Relaxed structures from a DFT study of a free-standing (111) film of 5 cation layers cut from monoclinic (P21/c) HfO2; at -3% biaxial strain, bare

They can include metastable forms, forms that only their symmetry keeps from distorting, and reference structures, such as a clean host or a free molecule. Many lattices were held, and may come from another functional. Learned potentials proposed many of the starting structures, and made any amorphous part.

A bulk crystal (HfO2), relaxed in r2SCAN+rVV10 with the lattice of the film's plane held:
{"group": "P-1", "cell": {"a": 5.008, "b": 5.131, "c": 5.16, "alpha": 91.9, "beta": 97.43, "gamma": 91.99}, "sites": [["Hf", "2i", 0.272, 0.9592, 0.2081], ["Hf", "2i", 0.2811, 0.5368, 0.7108], ["O", "2i", 0.0861, 0.8615, 0.8195], ["O", "2i", 0.0877, 0.6355, 0.3212], ["O", "2i", 0.4426, 0.2386, 0.4862], ["O", "2i", 0.4462, 0.2605, 0.9844]]}

A film (20 Hf and 40 O atoms), relaxed in r2SCAN+rVV10:
60
Lattice="7.0442 0 0 -3.0115 6.4907 0 0 0 27.8" pbc="T T F"
O -1.479 6.015 7.008
O 1.488 5.449 7.229
O -0.591 1.623 7.291
O 3.089 2.173 7.489
Hf 4.77 0.9 8.008
Hf 1.27 1.226 7.978
Hf -0.383 4.823 8.166
Hf 2.876 4.201 8.265
O 1.042 3.323 8.663
O 4.876 4.006 8.699
O 2.93 0.064 9.121
O 2.996 6.067 9.127
O 4.916 1.683 9.899
O 0.886 1.161 10.053
O 2.906 3.731 10.297
O -0.378 4.392 10.476
Hf 4.862 3.453 10.837
Hf 1.134 3.039 10.935
Hf 6.09 0.333 11.022
Hf -0.622 6.438 11.158
O -2.453 5.501 11.54
O 1.322 6.207 11.688
O -0.661 2.209 11.922
O 2.357 1.735 12.053
O 1.353 3.862 12.821
O 4.368 3.337 12.936
O -0.628 5.859 13.244
O 6.154 0.045 13.385
Hf 1.316 5.618 13.791
Hf 2.542 2.522 13.947
Hf -2.391 5.194 13.852
Hf 5.879 2.099 14.009
O 4.053 1.181 14.415
O 0.779 1.858 14.556
O 2.827 4.38 14.864
O -1.203 3.855 14.978
O -2.206 5.982 15.747
O 0.812 5.507 15.877
O 5.873 1.509 16.112
O 2.604 2.215 16.26
Hf 0.773 1.278 16.642
Hf 4.117 0.893 16.777
Hf -0.984 4.678 16.865
Hf 2.332 4.263 16.962
O 0.528 3.324 17.324
O 4.288 3.986 17.503
O 2.276 0.065 17.747
O 2.278 6.033 17.901
O 0.231 1.161 18.679
O 4.198 1.649 18.672
O 2.318 3.71 19.101
O -0.892 4.393 19.136
Hf 4.318 3.515 19.534
Hf 0.533 2.893 19.634
Hf 5.435 0.325 19.792
Hf -1.12 6.49 19.822
O 4.104 5.544 20.31
O 0.741 6.093 20.509
O 5.706 2.267 20.571
O 1.628 1.701 20.792
